Relaxed structures from a DFT study of Ti(NH2)F4 adsorbed on N/Ti-terminated TiN(100)

They can include metastable forms and reference structures, such as a clean host or a free molecule. Learned potentials proposed many of the starting structures, and made any amorphous part.

A slab (F4H2N49Ti49), relaxed in rev-vdW-DF2 with the first 48 atoms held:
104
Lattice="10.7848 0 0 -4.148 9.9552 0 0 0 25" pbc="T T F"
N 0.01 0 6
Ti 2.084 0.415 6
N 4.158 0.83 6
Ti 6.232 1.244 6
N 8.306 1.659 6
Ti -0.405 2.074 6
N 1.669 2.489 6
Ti 3.743 2.904 6
N 5.817 3.318 6
Ti 7.891 3.733 6
N -0.82 4.148 6
Ti 1.254 4.563 6
N 3.328 4.978 6
Ti 5.402 5.392 6
N 7.476 5.807 6
Ti -1.234 6.222 6
N 0.84 6.637 6
Ti 2.914 7.052 6
N 4.988 7.466 6
Ti 7.062 7.881 6
N -1.649 8.296 6
Ti 0.425 8.711 6
N 2.499 9.126 6
Ti 4.573 9.54 6
Ti 0.01 0 8.115
N 2.084 0.415 8.115
Ti 4.158 0.83 8.115
N 6.232 1.244 8.115
Ti 8.306 1.659 8.115
N -0.405 2.074 8.115
Ti 1.669 2.489 8.115
N 3.743 2.904 8.115
Ti 5.817 3.318 8.115
N 7.891 3.733 8.115
Ti -0.82 4.148 8.115
N 1.254 4.563 8.115
Ti 3.328 4.978 8.115
N 5.402 5.392 8.115
Ti 7.476 5.807 8.115
N -1.234 6.222 8.115
Ti 0.84 6.637 8.115
N 2.914 7.052 8.115
Ti 4.988 7.466 8.115
N 7.062 7.881 8.115
Ti -1.649 8.296 8.115
N 0.425 8.711 8.115
Ti 2.499 9.126 8.115
N 4.573 9.54 8.115
N 0.011 0.001 10.239
Ti 2.098 0.436 10.222
Ti 6.206 1.27 10.229
N 8.304 1.659 10.239
Ti -0.386 2.079 10.218
N 5.812 3.317 10.248
Ti 7.864 3.725 10.222
N -0.82 4.148 10.239
Ti 1.282 4.547 10.221
Ti 5.389 5.362 10.23
N 7.474 5.806 10.239
Ti -1.227 6.22 10.211
N 0.841 6.636 10.24
Ti 2.915 7.029 10.223
N 4.988 7.463 10.241
Ti 7.062 7.882 10.214
N -1.649 8.299 10.24
Ti 0.423 8.731 10.223
N 2.498 9.128 10.241
Ti 4.567 9.545 10.212
N 4.157 0.834 10.258
N 1.673 2.49 10.254
Ti 3.748 2.905 10.314
N 3.33 4.973 10.257
Ti 8.32 1.651 12.223
Ti -0.828 4.158 12.224
Ti 7.484 5.82 12.225
Ti 0.827 6.644 12.228
Ti 4.996 7.475 12.229
Ti -1.658 8.289 12.229
Ti 2.511 9.118 12.228
Ti -4.142 9.943 12.227
N 2.069 0.391 12.337
Ti 4.168 0.768 12.339
N 6.254 1.232 12.35
Ti 1.6 2.474 12.344
N 1.233 4.578 12.332
Ti 3.315 5.039 12.339
N -0.422 2.069 12.361
N 3.736 2.902 12.434
Ti 5.874 3.331 12.38
N 7.913 3.74 12.362
N 5.419 5.414 12.353
N -1.236 6.223 12.374
N 2.913 7.066 12.37
N 7.062 7.881 12.377
N 0.426 8.697 12.37
N 4.575 9.539 12.374
F 4.134 1.004 14.412
F 1.748 2.505 14.376
F 3.372 4.808 14.412
N 5.722 3.304 14.529
Ti 3.698 2.895 14.553
H 6.259 2.573 15.005
H 5.929 4.191 14.998
F 3.56 2.866 16.349

A slab (F4H2N49Ti49), relaxed in rev-vdW-DF2 with the first 48 atoms held:
104
Lattice="10.7848 0 0 -4.148 9.9552 0 0 0 25" pbc="T T F"
N 0.01 0 6
Ti 2.084 0.415 6
N 4.158 0.83 6
Ti 6.232 1.244 6
N 8.306 1.659 6
Ti -0.405 2.074 6
N 1.669 2.489 6
Ti 3.743 2.904 6
N 5.817 3.318 6
Ti 7.891 3.733 6
N -0.82 4.148 6
Ti 1.254 4.563 6
N 3.328 4.978 6
Ti 5.402 5.392 6
N 7.476 5.807 6
Ti -1.234 6.222 6
N 0.84 6.637 6
Ti 2.914 7.052 6
N 4.988 7.466 6
Ti 7.062 7.881 6
N -1.649 8.296 6
Ti 0.425 8.711 6
N 2.499 9.126 6
Ti 4.573 9.54 6
Ti 0.01 0 8.115
N 2.084 0.415 8.115
Ti 4.158 0.83 8.115
N 6.232 1.244 8.115
Ti 8.306 1.659 8.115
N -0.405 2.074 8.115
Ti 1.669 2.489 8.115
N 3.743 2.904 8.115
Ti 5.817 3.318 8.115
N 7.891 3.733 8.115
Ti -0.82 4.148 8.115
N 1.254 4.563 8.115
Ti 3.328 4.978 8.115
N 5.402 5.392 8.115
Ti 7.476 5.807 8.115
N -1.234 6.222 8.115
Ti 0.84 6.637 8.115
N 2.914 7.052 8.115
Ti 4.988 7.466 8.115
N 7.062 7.881 8.115
Ti -1.649 8.296 8.115
N 0.425 8.711 8.115
Ti 2.499 9.126 8.115
N 4.573 9.54 8.115
N 0.008 -0.001 10.239
Ti 2.09 0.41 10.211
N 4.158 0.827 10.241
Ti 6.234 1.224 10.223
N 8.306 1.657 10.24
Ti -0.405 2.073 10.214
N 1.669 2.493 10.241
Ti 3.742 2.926 10.223
N 5.816 3.319 10.24
Ti 7.884 3.735 10.211
N -0.818 4.149 10.239
Ti 1.267 4.594 10.229
Ti 5.375 5.408 10.221
N 7.476 5.807 10.239
Ti -1.207 6.231 10.222
N 0.845 6.638 10.247
Ti 7.043 7.876 10.218
N -1.647 8.296 10.239
Ti 0.451 8.685 10.229
Ti 4.559 9.519 10.222
N 3.327 4.982 10.257
Ti 2.908 7.05 10.313
N 4.983 7.465 10.254
N 2.499 9.121 10.258
Ti 0.013 0.012 12.227
Ti 4.146 0.837 12.228
Ti 8.315 1.666 12.229
Ti 1.66 2.481 12.229
Ti 5.829 3.311 12.228
Ti -0.828 4.136 12.225
Ti 7.485 5.797 12.224
Ti -1.663 8.305 12.223
Ti 3.341 4.916 12.339
N 5.424 5.377 12.333
Ti 5.056 7.481 12.344
Ti 2.488 9.187 12.338
N 4.588 9.564 12.336
N 2.082 0.417 12.374
N 6.231 1.258 12.37
N -0.405 2.075 12.377
N 3.744 2.889 12.37
N 7.893 3.732 12.374
N 1.237 4.541 12.353
N -1.256 6.216 12.362
Ti 0.783 6.625 12.379
N 2.921 7.053 12.434
N 7.079 7.886 12.361
N 0.403 8.724 12.35
F 3.283 5.147 14.412
F 4.908 7.451 14.375
F 2.524 8.952 14.412
N 0.932 6.655 14.528
Ti 2.957 7.06 14.553
H 0.72 5.771 15.001
H 0.396 7.39 15
F 3.095 7.088 16.349

A slab (F4H2N49Ti49), relaxed in rev-vdW-DF2 with the first 48 atoms held:
104
Lattice="10.7848 0 0 -4.148 9.9552 0 0 0 25" pbc="T T F"
N 0.01 0 6
Ti 2.084 0.415 6
N 4.158 0.83 6
Ti 6.232 1.244 6
N 8.306 1.659 6
Ti -0.405 2.074 6
N 1.669 2.489 6
Ti 3.743 2.904 6
N 5.817 3.318 6
Ti 7.891 3.733 6
N -0.82 4.148 6
Ti 1.254 4.563 6
N 3.328 4.978 6
Ti 5.402 5.392 6
N 7.476 5.807 6
Ti -1.234 6.222 6
N 0.84 6.637 6
Ti 2.914 7.052 6
N 4.988 7.466 6
Ti 7.062 7.881 6
N -1.649 8.296 6
Ti 0.425 8.711 6
N 2.499 9.126 6
Ti 4.573 9.54 6
Ti 0.01 0 8.115
N 2.084 0.415 8.115
Ti 4.158 0.83 8.115
N 6.232 1.244 8.115
Ti 8.306 1.659 8.115
N -0.405 2.074 8.115
Ti 1.669 2.489 8.115
N 3.743 2.904 8.115
Ti 5.817 3.318 8.115
N 7.891 3.733 8.115
Ti -0.82 4.148 8.115
N 1.254 4.563 8.115
Ti 3.328 4.978 8.115
N 5.402 5.392 8.115
Ti 7.476 5.807 8.115
N -1.234 6.222 8.115
Ti 0.84 6.637 8.115
N 2.914 7.052 8.115
Ti 4.988 7.466 8.115
N 7.062 7.881 8.115
Ti -1.649 8.296 8.115
N 0.425 8.711 8.115
Ti 2.499 9.126 8.115
N 4.573 9.54 8.115
N 0.011 0 10.239
Ti 2.099 0.435 10.223
Ti 6.207 1.259 10.222
N 8.305 1.659 10.239
Ti -0.388 2.079 10.218
Ti 7.874 3.728 10.218
N -0.818 4.149 10.239
Ti 1.28 4.548 10.222
Ti 5.387 5.373 10.223
N 7.475 5.807 10.239
Ti -1.228 6.22 10.213
N 0.841 6.636 10.242
Ti 2.915 7.03 10.226
N 4.987 7.463 10.241
Ti 7.062 7.881 10.216
N -1.648 8.299 10.241
Ti 0.424 8.732 10.226
N 2.497 9.126 10.242
Ti 4.566 9.542 10.213
N 4.157 0.832 10.258
N 1.673 2.49 10.253
Ti 3.743 2.904 10.297
N 5.813 3.318 10.253
N 3.329 4.975 10.258
Ti 8.317 1.65 12.226
Ti -0.83 4.157 12.226
Ti 7.48 5.819 12.228
Ti 0.832 6.641 12.23
Ti 4.992 7.472 12.23
Ti -1.654 8.291 12.23
Ti 2.506 9.121 12.23
Ti -4.141 9.944 12.228
N 2.069 0.394 12.34
Ti 4.164 0.791 12.348
N 6.252 1.231 12.337
Ti 1.6 2.475 12.329
Ti 5.886 3.333 12.329
N 1.234 4.576 12.336
Ti 3.322 5.016 12.348
N 5.417 5.414 12.34
N -0.42 2.069 12.367
N 3.743 2.904 12.406
N 7.906 3.738 12.367
N -1.235 6.224 12.376
N 2.913 7.063 12.373
N 7.062 7.881 12.379
N 0.426 8.7 12.373
N 4.573 9.539 12.376
F 1.832 2.521 14.363
F 5.655 3.285 14.363
F 4.124 0.998 14.457
F 3.362 4.811 14.456
Ti 3.743 2.904 14.592
N 3.74 2.91 16.489
H 3.907 2.096 17.082
H 3.568 3.736 17.064
